Relaxed structures from a DFT study of the etch step (*Ge)GeF3 + HF(g) + H2O(g) → *GeH + GeF4(g) + H2O(g) (HF breaking the last Ge-Ge back bond, with H2O as the proton's relay; once the site has reacted with 2 HF) on Si0.5Ge0.5(100)-(2×1), with one H on each dimer atom

They can include metastable forms and reference structures, such as a clean host or a free molecule. Learned potentials proposed many of the starting structures, and made any amorphous part.

A slab (FGe28H23Si28), relaxed in r2SCAN+rVV10 with the first 32 atoms held:
80
Lattice="11.0667 0 0 0 11.0667 0 0 0 22.5" pbc="T T F"
H 3.598 0.842 6.015
H 9.121 0.841 6.005
H 4.704 1.916 6.021
H 10.257 1.954 6.036
H 0.807 3.582 6.037
H 6.372 3.599 6.016
H 1.93 4.685 6.029
H 7.483 4.721 6.046
H 9.133 6.326 6.044
H 3.584 6.371 6
H 4.724 7.489 6.036
H 10.237 7.505 6.044
H 0.831 9.102 6.049
H 6.342 9.119 6.042
H 1.928 10.234 6.016
H 7.467 10.225 6.018
Ge 2.767 0 6.959
Ge 8.3 0 6.959
Si 0 2.767 6.959
Ge 5.533 2.767 6.959
Ge 2.767 5.533 6.959
Si 8.3 5.533 6.959
Si 0 8.3 6.959
Si 5.533 8.3 6.959
Si 1.383 1.383 8.343
Ge 6.917 1.383 8.343
Si 4.15 4.15 8.343
Ge 9.683 4.15 8.343
Si 1.383 6.917 8.343
Si 6.917 6.917 8.343
Ge 4.15 9.683 8.343
Ge 9.683 9.683 8.343
Si 2.728 2.806 9.674
Si 0.049 5.512 9.702
Ge 5.533 5.534 9.723
Ge 2.753 8.278 9.742
Si 8.258 8.301 9.687
Si 5.55 11.048 9.714
Ge 11.064 0.046 9.76
Ge 8.332 2.741 9.787
Ge 4.12 1.384 10.988
Ge 9.664 6.899 10.987
Si 1.369 4.127 11.13
Si 6.934 4.164 11.062
Si 1.395 9.702 11.055
Si 9.714 1.399 11.23
Ge 4.161 6.921 11.223
Ge 6.905 9.664 11.164
Ge 5.537 2.778 12.371
Si 8.277 5.545 12.363
Ge 11.051 8.325 12.361
Si 2.767 11.058 12.356
Si 0.044 2.762 12.574
Ge 2.723 5.494 12.613
Si 5.535 8.312 12.64
Ge 8.343 11.05 12.63
Si 1.458 1.286 13.823
Ge 9.658 4.246 13.847
Si 6.986 6.849 13.846
Si 4.075 9.776 13.839
Ge 6.819 1.406 13.932
Ge 4.214 4.078 13.948
Ge 1.282 6.988 13.926
Si 9.781 9.606 13.913
Si 4.981 0.453 15.121
Ge 7.754 3.342 15.089
Si 6.036 5.105 15.114
Si 10.524 6.058 15.144
Ge 8.796 7.786 15.126
Ge 2.26 8.877 15.124
Si 0.506 10.593 15.075
Ge 3.253 2.18 15.151
H 5.338 0.037 16.507
H 5.727 5.482 16.523
H 10.868 5.657 16.537
H 0.161 11.005 16.466
H 2.825 2.524 16.584
H 8.371 8.159 16.553
H 2.661 8.534 16.566
F 8.213 2.966 16.747

A slab (F2Ge28H24Si28), relaxed in r2SCAN+rVV10 with the first 32 atoms held:
82
Lattice="11.0667 0 0 0 11.0667 0 0 0 22.5" pbc="T T F"
H 3.598 0.842 6.015
H 9.121 0.841 6.005
H 4.704 1.916 6.021
H 10.257 1.954 6.036
H 0.807 3.582 6.037
H 6.372 3.599 6.016
H 1.93 4.685 6.029
H 7.483 4.721 6.046
H 9.133 6.326 6.044
H 3.584 6.371 6
H 4.724 7.489 6.036
H 10.237 7.505 6.044
H 0.831 9.102 6.049
H 6.342 9.119 6.042
H 1.928 10.234 6.016
H 7.467 10.225 6.018
Ge 2.767 0 6.959
Ge 8.3 0 6.959
Si 0 2.767 6.959
Ge 5.533 2.767 6.959
Ge 2.767 5.533 6.959
Si 8.3 5.533 6.959
Si 0 8.3 6.959
Si 5.533 8.3 6.959
Si 1.383 1.383 8.343
Ge 6.917 1.383 8.343
Si 4.15 4.15 8.343
Ge 9.683 4.15 8.343
Si 1.383 6.917 8.343
Si 6.917 6.917 8.343
Ge 4.15 9.683 8.343
Ge 9.683 9.683 8.343
Si 2.741 2.8 9.671
Si 0.033 5.517 9.704
Ge 5.528 5.538 9.725
Ge 2.752 8.28 9.742
Si 8.265 8.286 9.684
Si 5.544 11.065 9.714
Ge 11.065 0.045 9.762
Ge 8.336 2.737 9.787
Ge 4.138 1.408 11.024
Ge 9.644 6.884 11.025
Si 1.37 4.123 11.093
Si 6.937 4.163 11.056
Si 1.396 9.703 11.058
Ge 6.909 9.664 11.121
Si 9.715 1.397 11.234
Ge 4.157 6.923 11.228
Ge 5.564 2.822 12.42
Si 8.234 5.521 12.411
Ge 11.05 8.325 12.367
Si 2.769 11.064 12.361
Si 0.075 2.763 12.55
Ge 2.702 5.472 12.586
Si 5.551 8.339 12.606
Ge 8.343 11.013 12.603
Si 1.458 1.281 13.835
Ge 9.716 4.267 13.826
Si 4.08 9.771 13.827
Ge 6.794 1.34 13.907
Si 6.956 6.884 13.853
Ge 1.289 6.98 13.915
Si 9.791 9.607 13.924
Ge 4.191 4.105 13.959
Si 4.959 0.442 15.136
Ge 8.398 2.691 15.125
Ge 8.791 7.794 15.131
Ge 2.267 8.868 15.101
Si 0.52 10.583 15.09
Ge 3.246 2.189 15.158
Si 5.47 5.68 15.226
Si 10.533 6.076 15.157
F 9.58 1.535 15.732
H 4.498 6.675 15.767
H 6.158 5.034 16.37
H 5.337 0.028 16.517
H 10.873 5.656 16.545
H 2.678 8.517 16.539
H 0.252 10.92 16.512
H 2.822 2.524 16.594
F 7.842 3.342 16.644
H 8.377 8.163 16.561

A slab (F2Ge28H24Si28), relaxed in r2SCAN+rVV10 with the first 32 atoms held:
82
Lattice="11.0667 0 0 0 11.0667 0 0 0 25" pbc="T T F"
H 3.598 0.842 6.015
H 9.121 0.841 6.005
H 4.704 1.916 6.021
H 10.257 1.954 6.036
H 0.807 3.582 6.037
H 6.372 3.599 6.016
H 1.93 4.685 6.029
H 7.483 4.721 6.046
H 9.133 6.326 6.044
H 3.584 6.371 6
H 4.724 7.489 6.036
H 10.237 7.505 6.044
H 0.831 9.102 6.049
H 6.342 9.119 6.042
H 1.928 10.234 6.016
H 7.467 10.225 6.018
Ge 2.767 0 6.959
Ge 8.3 0 6.959
Si 0 2.767 6.959
Ge 5.533 2.767 6.959
Ge 2.767 5.533 6.959
Si 8.3 5.533 6.959
Si 0 8.3 6.959
Si 5.533 8.3 6.959
Si 1.383 1.383 8.343
Ge 6.917 1.383 8.343
Si 4.15 4.15 8.343
Ge 9.683 4.15 8.343
Si 1.383 6.917 8.343
Si 6.917 6.917 8.343
Ge 4.15 9.683 8.343
Ge 9.683 9.683 8.343
Si 2.741 2.8 9.671
Si 0.033 5.517 9.704
Ge 5.528 5.538 9.725
Ge 2.752 8.28 9.742
Si 8.265 8.287 9.684
Si 5.544 11.065 9.714
Ge 11.065 0.045 9.762
Ge 8.336 2.737 9.787
Ge 4.137 1.407 11.023
Ge 9.644 6.884 11.025
Si 1.37 4.123 11.093
Si 6.937 4.163 11.056
Si 1.396 9.703 11.058
Ge 6.909 9.664 11.122
Si 9.715 1.398 11.234
Ge 4.156 6.923 11.227
Ge 5.563 2.822 12.42
Si 8.234 5.521 12.411
Ge 11.05 8.324 12.367
Si 2.769 11.064 12.361
Si 0.075 2.763 12.551
Ge 2.702 5.473 12.586
Si 5.551 8.34 12.606
Ge 8.343 11.013 12.604
Si 1.458 1.28 13.835
Ge 9.716 4.268 13.827
Si 4.08 9.771 13.827
Ge 6.793 1.341 13.907
Si 6.956 6.885 13.852
Ge 1.289 6.98 13.915
Si 9.791 9.607 13.923
Ge 4.19 4.105 13.959
Si 4.959 0.442 15.136
Ge 8.398 2.69 15.125
Ge 8.79 7.794 15.13
Ge 2.268 8.867 15.102
Si 0.52 10.582 15.09
Ge 3.246 2.189 15.158
Si 5.475 5.675 15.226
Si 10.533 6.077 15.158
F 9.583 1.531 15.721
H 4.507 6.667 15.78
H 6.171 5.021 16.361
H 5.337 0.029 16.517
H 10.873 5.657 16.546
H 2.68 8.516 16.539
H 0.252 10.918 16.512
H 2.822 2.523 16.594
H 8.376 8.164 16.561
F 7.851 3.33 16.651

A slab (F3Ge28H25Si28), relaxed in r2SCAN+rVV10 with the first 32 atoms held:
84
Lattice="11.0667 0 0 0 11.0667 0 0 0 25" pbc="T T F"
H 3.598 0.842 6.015
H 9.121 0.841 6.005
H 4.704 1.916 6.021
H 10.257 1.954 6.036
H 0.807 3.582 6.037
H 6.372 3.599 6.016
H 1.93 4.685 6.029
H 7.483 4.721 6.046
H 9.133 6.326 6.044
H 3.584 6.371 6
H 4.724 7.489 6.036
H 10.237 7.505 6.044
H 0.831 9.102 6.049
H 6.342 9.119 6.042
H 1.928 10.234 6.016
H 7.467 10.225 6.018
Ge 2.767 0 6.959
Ge 8.3 0 6.959
Si 0 2.767 6.959
Ge 5.533 2.767 6.959
Ge 2.767 5.533 6.959
Si 8.3 5.533 6.959
Si 0 8.3 6.959
Si 5.533 8.3 6.959
Si 1.383 1.383 8.343
Ge 6.917 1.383 8.343
Si 4.15 4.15 8.343
Ge 9.683 4.15 8.343
Si 1.383 6.917 8.343
Si 6.917 6.917 8.343
Ge 4.15 9.683 8.343
Ge 9.683 9.683 8.343
Si 2.734 2.802 9.654
Si 0.032 5.516 9.708
Ge 5.532 5.543 9.721
Ge 2.753 8.28 9.741
Si 8.266 8.28 9.706
Si 5.548 11.057 9.714
Ge 11.064 0.05 9.758
Ge 8.336 2.74 9.787
Ge 4.104 1.388 10.987
Si 1.386 9.7 11.049
Si 1.391 4.137 11.086
Si 6.914 4.146 11.053
Ge 9.634 6.848 11.06
Ge 6.927 9.686 11.15
Si 9.723 1.408 11.233
Ge 4.169 6.931 11.224
Ge 5.499 2.806 12.364
Ge 11.036 8.336 12.363
Si 2.763 11.053 12.354
Si 0.117 2.755 12.532
Si 8.194 5.473 12.456
Ge 2.717 5.49 12.586
Si 5.56 8.341 12.614
Ge 8.354 11.065 12.638
Si 1.477 1.279 13.84
Ge 9.808 4.288 13.819
Si 4.1 9.79 13.822
Ge 6.757 1.399 13.862
Ge 4.187 4.098 13.946
Si 6.951 6.88 13.879
Ge 1.33 7.031 13.892
Si 9.795 9.628 13.928
H 7.416 2.501 14.716
Si 4.976 0.465 15.119
Si 10.59 6.14 15.13
Ge 8.803 7.807 15.124
Ge 2.303 8.892 15.105
Si 0.535 10.583 15.097
Ge 3.25 2.193 15.167
Si 5.579 5.546 15.244
F 9.172 1.154 15.765
Ge 9.418 2.882 15.774
H 4.697 6.435 16.053
H 6.417 4.739 16.171
H 5.373 0.041 16.491
F 11.001 2.88 16.505
H 10.905 5.695 16.514
H 2.707 8.513 16.536
H 0.265 10.939 16.513
H 2.823 2.531 16.597
H 8.405 8.155 16.563
F 8.409 3.405 17.072

A slab (F3Ge28H25Si28), relaxed in r2SCAN+rVV10 with the first 32 atoms held:
84
Lattice="11.0667 0 0 0 11.0667 0 0 0 25" pbc="T T F"
H 3.598 0.842 6.015
H 9.121 0.841 6.005
H 4.704 1.916 6.021
H 10.257 1.954 6.036
H 0.807 3.582 6.037
H 6.372 3.599 6.016
H 1.93 4.685 6.029
H 7.483 4.721 6.046
H 9.133 6.326 6.044
H 3.584 6.371 6
H 4.724 7.489 6.036
H 10.237 7.505 6.044
H 0.831 9.102 6.049
H 6.342 9.119 6.042
H 1.928 10.234 6.016
H 7.467 10.225 6.018
Ge 2.767 0 6.959
Ge 8.3 0 6.959
Si 0 2.767 6.959
Ge 5.533 2.767 6.959
Ge 2.767 5.533 6.959
Si 8.3 5.533 6.959
Si 0 8.3 6.959
Si 5.533 8.3 6.959
Si 1.383 1.383 8.343
Ge 6.917 1.383 8.343
Si 4.15 4.15 8.343
Ge 9.683 4.15 8.343
Si 1.383 6.917 8.343
Si 6.917 6.917 8.343
Ge 4.15 9.683 8.343
Ge 9.683 9.683 8.343
Si 5.545 0 9.719
Si 2.75 2.796 9.691
Si 0.042 5.513 9.703
Ge 5.524 5.534 9.722
Ge 2.752 8.279 9.741
Si 8.263 8.296 9.667
Ge 11.06 0.046 9.758
Ge 8.333 2.737 9.787
Ge 9.664 6.92 10.986
Ge 4.173 1.417 11.061
Si 1.356 4.107 11.113
Si 6.954 4.184 11.054
Ge 6.896 9.647 11.117
Si 1.4 9.712 11.05
Si 9.707 1.392 11.232
Ge 4.148 6.91 11.225
Si 2.761 0.005 12.359
Si 8.254 5.585 12.353
Ge 11.061 8.329 12.363
Ge 5.608 2.865 12.473
Si 0.037 2.754 12.575
Ge 2.699 5.462 12.594
Si 5.533 8.325 12.606
Ge 8.355 10.975 12.589
Si 1.44 1.273 13.839
Ge 9.663 4.297 13.774
Si 6.962 6.888 13.836
Si 4.028 9.727 13.808
Ge 6.772 1.246 13.903
Ge 1.26 6.949 13.915
Si 9.793 9.588 13.932
Ge 4.187 4.11 13.993
H 8.566 3.557 14.563
Si 4.899 0.381 15.113
Si 10.497 6.051 15.148
Ge 8.78 7.79 15.14
Ge 2.241 8.823 15.103
Si 0.521 10.565 15.099
Ge 3.234 2.171 15.155
Si 5.612 5.567 15.241
F 9.915 1.865 15.709
Ge 8.182 1.685 15.843
H 4.772 6.485 16.062
H 6.459 4.756 16.155
H 10.852 5.619 16.528
H 2.68 8.481 16.534
H 0.242 10.899 16.518
H 5.302 11.056 16.491
H 2.824 2.491 16.598
H 8.358 8.168 16.562
F 8.165 0.16 16.682
F 7.787 2.807 17.093

A slab (F3Ge28H25Si28), relaxed in r2SCAN+rVV10 with the first 32 atoms held:
84
Lattice="11.0667 0 0 0 11.0667 0 0 0 27.5" pbc="T T F"
H 3.598 0.842 6.015
H 9.121 0.841 6.005
H 4.704 1.916 6.021
H 10.257 1.954 6.036
H 0.807 3.582 6.037
H 6.372 3.599 6.017
H 1.93 4.685 6.029
H 7.483 4.721 6.046
H 9.133 6.326 6.044
H 3.584 6.371 6
H 4.724 7.489 6.036
H 10.237 7.505 6.044
H 0.831 9.102 6.049
H 6.342 9.119 6.042
H 1.928 10.234 6.017
H 7.467 10.225 6.018
Ge 2.767 0 6.959
Ge 8.3 0 6.959
Si 0 2.767 6.959
Ge 5.533 2.767 6.959
Ge 2.767 5.533 6.959
Si 8.3 5.533 6.959
Si 0 8.3 6.959
Si 5.533 8.3 6.959
Si 1.383 1.383 8.343
Ge 6.917 1.383 8.343
Si 4.15 4.15 8.343
Ge 9.683 4.15 8.343
Si 1.383 6.917 8.343
Si 6.917 6.917 8.343
Ge 4.15 9.683 8.343
Ge 9.683 9.683 8.343
Si 5.545 0 9.719
Si 2.75 2.796 9.691
Si 0.042 5.513 9.703
Ge 5.524 5.534 9.722
Ge 2.752 8.279 9.741
Si 8.263 8.296 9.668
Ge 11.06 0.046 9.758
Ge 8.333 2.737 9.787
Ge 9.664 6.92 10.986
Ge 4.173 1.417 11.061
Si 1.356 4.107 11.114
Si 6.954 4.184 11.053
Ge 6.896 9.646 11.117
Si 1.4 9.713 11.051
Si 9.707 1.391 11.232
Ge 4.147 6.91 11.225
Si 2.761 0.006 12.36
Si 8.253 5.585 12.353
Ge 11.061 8.33 12.363
Ge 5.608 2.866 12.472
Si 0.036 2.754 12.575
Ge 2.699 5.462 12.595
Si 5.533 8.325 12.606
Ge 8.354 10.974 12.587
Si 1.44 1.273 13.84
Ge 9.661 4.297 13.775
Si 6.962 6.888 13.836
Si 4.028 9.727 13.809
Ge 6.772 1.246 13.901
Ge 1.26 6.95 13.915
Si 9.793 9.589 13.932
Ge 4.188 4.111 13.993
H 8.565 3.558 14.567
Si 4.9 0.382 15.112
Si 10.497 6.051 15.148
Ge 8.78 7.791 15.139
Ge 2.241 8.824 15.104
Si 0.521 10.565 15.099
Ge 3.235 2.171 15.155
Si 5.615 5.566 15.241
F 9.913 1.877 15.719
Ge 8.182 1.678 15.843
H 4.776 6.481 16.066
H 6.465 4.752 16.151
H 10.852 5.619 16.528
H 2.681 8.481 16.535
H 0.24 10.899 16.518
H 5.305 11.057 16.49
H 2.825 2.492 16.598
H 8.359 8.168 16.562
F 8.176 0.142 16.663
F 7.769 2.784 17.102

A slab (F4Ge28H28OSi28), relaxed in r2SCAN+rVV10 with the first 32 atoms held:
89
Lattice="11.0667 0 0 0 11.0667 0 0 0 27.5" pbc="T T F"
H 3.598 0.842 6.015
H 9.121 0.841 6.005
H 4.704 1.916 6.021
H 10.257 1.954 6.036
H 0.807 3.582 6.037
H 6.372 3.599 6.017
H 1.93 4.685 6.029
H 7.483 4.721 6.046
H 9.133 6.326 6.044
H 3.584 6.371 6
H 4.724 7.489 6.036
H 10.237 7.505 6.044
H 0.831 9.102 6.049
H 6.342 9.119 6.042
H 1.928 10.234 6.017
H 7.467 10.225 6.018
Ge 2.767 0 6.959
Ge 8.3 0 6.959
Si 0 2.767 6.959
Ge 5.533 2.767 6.959
Ge 2.767 5.533 6.959
Si 8.3 5.533 6.959
Si 0 8.3 6.959
Si 5.533 8.3 6.959
Si 1.383 1.383 8.343
Ge 6.917 1.383 8.343
Si 4.15 4.15 8.343
Ge 9.683 4.15 8.343
Si 1.383 6.917 8.343
Si 6.917 6.917 8.343
Ge 4.15 9.683 8.343
Ge 9.683 9.683 8.343
Si 2.749 2.796 9.689
Si 0.037 5.515 9.704
Ge 5.524 5.537 9.722
Ge 2.754 8.28 9.74
Si 8.263 8.296 9.672
Si 5.547 11.062 9.718
Ge 11.062 0.044 9.758
Ge 8.333 2.738 9.785
Ge 9.657 6.915 10.996
Ge 4.168 1.407 11.054
Si 1.356 4.111 11.109
Si 6.956 4.187 11.05
Ge 6.892 9.642 11.125
Si 1.403 9.712 11.051
Si 9.704 1.39 11.228
Ge 4.157 6.923 11.226
Si 8.233 5.591 12.37
Ge 11.066 8.326 12.36
Si 2.765 11.065 12.366
Ge 5.606 2.857 12.45
Si 0.034 2.751 12.565
Ge 2.707 5.47 12.579
Si 5.536 8.329 12.632
Ge 8.36 10.968 12.591
Si 1.432 1.272 13.829
Ge 9.672 4.303 13.763
Si 4.039 9.74 13.835
Ge 6.766 1.245 13.894
Si 6.95 6.888 13.877
Ge 1.28 6.955 13.908
Si 9.796 9.578 13.934
Ge 4.192 4.11 13.958
H 8.586 3.567 14.585
Si 4.881 0.423 15.121
Ge 3.216 2.2 15.126
Si 10.523 6.047 15.135
Ge 8.799 7.772 15.145
Ge 2.25 8.826 15.114
Si 0.524 10.561 15.094
Si 5.599 5.53 15.251
Ge 8.202 1.774 15.812
F 9.94 1.916 15.753
H 6.461 4.682 16.117
H 4.713 6.355 16.111
F 5.762 8.631 16.224
H 5.265 0.126 16.525
H 10.878 5.602 16.512
H 2.67 8.477 16.548
H 0.234 10.904 16.51
H 2.805 2.538 16.566
H 8.454 8.135 16.589
F 8.204 0.237 16.706
H 6.158 8.983 17.043
F 7.783 2.833 17.111
H 7.391 10.292 17.843
O 6.853 9.584 18.243
H 6.257 10.018 18.859

A slab (F4Ge28H28OSi28), relaxed in r2SCAN+rVV10 with the first 32 atoms held:
89
Lattice="11.0667 0 0 0 11.0667 0 0 0 27.5" pbc="T T F"
H 3.598 0.842 6.015
H 9.121 0.841 6.005
H 4.704 1.916 6.021
H 10.257 1.954 6.036
H 0.807 3.582 6.037
H 6.372 3.599 6.017
H 1.93 4.685 6.029
H 7.483 4.721 6.046
H 9.133 6.326 6.044
H 3.584 6.371 6
H 4.724 7.489 6.036
H 10.237 7.505 6.044
H 0.831 9.102 6.049
H 6.342 9.119 6.042
H 1.928 10.234 6.017
H 7.467 10.225 6.018
Ge 2.767 0 6.959
Ge 8.3 0 6.959
Si 0 2.767 6.959
Ge 5.533 2.767 6.959
Ge 2.767 5.533 6.959
Si 8.3 5.533 6.959
Si 0 8.3 6.959
Si 5.533 8.3 6.959
Si 1.383 1.383 8.343
Ge 6.917 1.383 8.343
Si 4.15 4.15 8.343
Ge 9.683 4.15 8.343
Si 1.383 6.917 8.343
Si 6.917 6.917 8.343
Ge 4.15 9.683 8.343
Ge 9.683 9.683 8.343
Si 2.763 2.792 9.665
Si 0.031 5.523 9.699
Ge 5.528 5.534 9.724
Ge 2.755 8.278 9.741
Si 8.259 8.303 9.694
Si 5.548 11.065 9.724
Ge 11.054 0.041 9.755
Ge 8.33 2.733 9.787
Ge 4.151 1.402 11.047
Ge 9.634 6.89 11.02
Si 1.383 9.699 11.044
Si 1.399 4.131 11.054
Si 6.936 4.16 11.059
Si 9.706 1.391 11.23
Ge 4.177 6.934 11.224
Ge 6.907 9.685 11.163
Si 2.755 11.045 12.348
Si 8.224 5.527 12.401
Ge 11.041 8.325 12.364
Si 0.108 2.754 12.468
Ge 5.56 2.85 12.461
Ge 2.708 5.488 12.557
Si 5.562 8.331 12.639
Ge 8.354 11.033 12.678
Ge 9.767 4.239 13.701
Si 1.43 1.276 13.791
Si 4.033 9.736 13.819
Si 6.962 6.863 13.895
Ge 1.276 6.957 13.894
Ge 6.704 1.309 13.979
Ge 4.159 4.129 13.964
Si 9.781 9.568 13.958
H 8.916 3.184 14.437
Si 4.809 0.418 15.14
Ge 3.174 2.216 15.125
Si 10.557 5.98 15.119
Ge 2.239 8.836 15.104
Si 0.515 10.576 15.076
Ge 8.837 7.702 15.154
Si 5.43 5.691 15.251
H 4.44 6.676 15.762
Ge 7.768 2.312 15.983
F 6.135 8.885 16.125
F 9.17 1.339 16.383
H 6.071 5.02 16.408
H 10.928 5.536 16.49
H 2.647 8.499 16.543
H 0.238 10.966 16.485
H 5.075 0.069 16.552
H 2.726 2.55 16.554
F 8.217 3.874 16.587
H 8.535 8.003 16.621
H 6.685 9.427 16.724
H 8.409 10.517 17.296
F 6.765 1.869 17.368
O 7.53 10.298 17.629
H 7.119 0.1 17.777

A slab (F4Ge28H28OSi28), relaxed in r2SCAN+rVV10 with the first 32 atoms held:
89
Lattice="11.0667 0 0 0 11.0667 0 0 0 27.5" pbc="T T F"
H 3.598 0.842 6.015
H 9.121 0.841 6.005
H 4.704 1.916 6.021
H 10.257 1.954 6.036
H 0.807 3.582 6.037
H 6.372 3.599 6.017
H 1.93 4.685 6.029
H 7.483 4.721 6.046
H 9.133 6.326 6.044
H 3.584 6.371 6
H 4.724 7.489 6.036
H 10.237 7.505 6.044
H 0.831 9.102 6.049
H 6.342 9.119 6.042
H 1.928 10.234 6.017
H 7.467 10.225 6.018
Ge 2.767 0 6.959
Ge 8.3 0 6.959
Si 0 2.767 6.959
Ge 5.533 2.767 6.959
Ge 2.767 5.533 6.959
Si 8.3 5.533 6.959
Si 0 8.3 6.959
Si 5.533 8.3 6.959
Si 1.383 1.383 8.343
Ge 6.917 1.383 8.343
Si 4.15 4.15 8.343
Ge 9.683 4.15 8.343
Si 1.383 6.917 8.343
Si 6.917 6.917 8.343
Ge 4.15 9.683 8.343
Ge 9.683 9.683 8.343
Si 5.546 0.003 9.719
Si 2.754 2.796 9.688
Si 0.045 5.512 9.701
Ge 5.525 5.528 9.723
Ge 2.751 8.276 9.74
Si 8.26 8.306 9.67
Ge 11.055 0.045 9.759
Ge 8.331 2.736 9.789
Ge 9.663 6.921 10.976
Si 1.396 9.709 11.045
Ge 4.172 1.415 11.06
Si 1.366 4.107 11.108
Si 6.947 4.172 11.062
Ge 6.904 9.67 11.128
Si 9.704 1.393 11.237
Ge 4.149 6.906 11.221
Si 2.757 0 12.349
Si 8.255 5.584 12.339
Ge 11.06 8.323 12.359
Ge 5.602 2.85 12.491
Si 0.05 2.748 12.56
Ge 2.707 5.454 12.6
Si 5.533 8.332 12.586
Ge 8.352 11.003 12.629
Ge 9.676 4.292 13.744
Si 1.443 1.266 13.831
Si 6.962 6.899 13.81
Si 4.028 9.722 13.788
Ge 1.259 6.94 13.91
Si 9.801 9.586 13.931
Ge 6.747 1.253 13.967
Ge 4.18 4.091 14.014
H 8.574 3.522 14.493
Si 4.874 0.349 15.139
Si 10.492 6.038 15.139
Ge 8.779 7.782 15.124
Ge 2.248 8.815 15.089
Si 0.531 10.556 15.095
Ge 3.221 2.147 15.174
Si 5.628 5.571 15.213
F 9.845 1.621 15.478
Ge 8.152 1.851 15.899
H 6.538 4.797 16.097
H 4.819 6.473 16.087
H 10.84 5.607 16.522
H 8.348 8.153 16.55
H 2.701 8.469 16.516
H 0.272 10.878 16.521
H 5.252 10.948 16.496
H 2.772 2.472 16.602
F 5.706 2.492 16.987
F 8.401 3.22 16.975
F 8.012 0.576 17.066
H 5.96 3.041 17.762
H 7.469 3.832 18.46
O 6.577 3.861 18.843
H 6.305 4.783 18.8

A slab (F4Ge28H28OSi28), relaxed in r2SCAN+rVV10 with the first 32 atoms held:
89
Lattice="11.0667 0 0 0 11.0667 0 0 0 27.5" pbc="T T F"
H 3.598 0.842 6.015
H 9.121 0.841 6.005
H 4.704 1.916 6.021
H 10.257 1.954 6.036
H 0.807 3.582 6.037
H 6.372 3.599 6.017
H 1.93 4.685 6.029
H 7.483 4.721 6.046
H 9.133 6.326 6.044
H 3.584 6.371 6
H 4.724 7.489 6.036
H 10.237 7.505 6.044
H 0.831 9.102 6.049
H 6.342 9.119 6.042
H 1.928 10.234 6.017
H 7.467 10.225 6.018
Ge 2.767 0 6.959
Ge 8.3 0 6.959
Si 0 2.767 6.959
Ge 5.533 2.767 6.959
Ge 2.767 5.533 6.959
Si 8.3 5.533 6.959
Si 0 8.3 6.959
Si 5.533 8.3 6.959
Si 1.383 1.383 8.343
Ge 6.917 1.383 8.343
Si 4.15 4.15 8.343
Ge 9.683 4.15 8.343
Si 1.383 6.917 8.343
Si 6.917 6.917 8.343
Ge 4.15 9.683 8.343
Ge 9.683 9.683 8.343
Si 5.544 0.004 9.719
Si 2.75 2.797 9.692
Si 0.044 5.513 9.703
Ge 5.523 5.534 9.722
Ge 2.752 8.276 9.741
Si 8.264 8.295 9.667
Ge 11.061 0.045 9.757
Ge 8.33 2.737 9.787
Ge 9.666 6.918 10.985
Si 1.4 9.71 11.048
Ge 4.174 1.422 11.066
Si 1.359 4.109 11.117
Si 6.952 4.183 11.054
Ge 6.893 9.646 11.112
Si 9.708 1.393 11.229
Ge 4.147 6.908 11.227
Si 8.255 5.582 12.348
Si 2.761 0.002 12.357
Ge 11.062 8.328 12.362
Ge 5.595 2.885 12.485
Si 0.037 2.752 12.574
Ge 2.704 5.458 12.605
Si 5.536 8.324 12.601
Ge 8.358 10.971 12.581
Si 1.443 1.271 13.833
Ge 9.663 4.295 13.774
Si 6.959 6.878 13.825
Si 4.028 9.723 13.806
Ge 6.757 1.237 13.883
Ge 1.26 6.949 13.916
Si 9.792 9.586 13.931
Ge 4.182 4.118 14.033
H 8.568 3.553 14.568
Si 4.889 0.382 15.112
Si 10.496 6.052 15.147
Ge 8.774 7.785 15.129
Ge 2.242 8.822 15.106
Si 0.523 10.564 15.094
Ge 3.221 2.169 15.172
Si 5.577 5.625 15.261
Ge 8.178 1.665 15.827
F 9.903 1.91 15.796
H 4.753 6.629 15.982
H 6.438 4.878 16.215
H 10.849 5.621 16.528
H 2.679 8.484 16.538
H 0.237 10.905 16.51
H 5.312 11.052 16.484
H 2.787 2.443 16.611
H 8.35 8.162 16.553
F 8.163 0.159 16.699
F 7.722 2.774 17.111
F 3.936 4.583 17.51
H 4.603 4.13 18.043
H 6.441 3.145 18.273
O 5.704 3.41 18.848
H 6.094 3.974 19.522
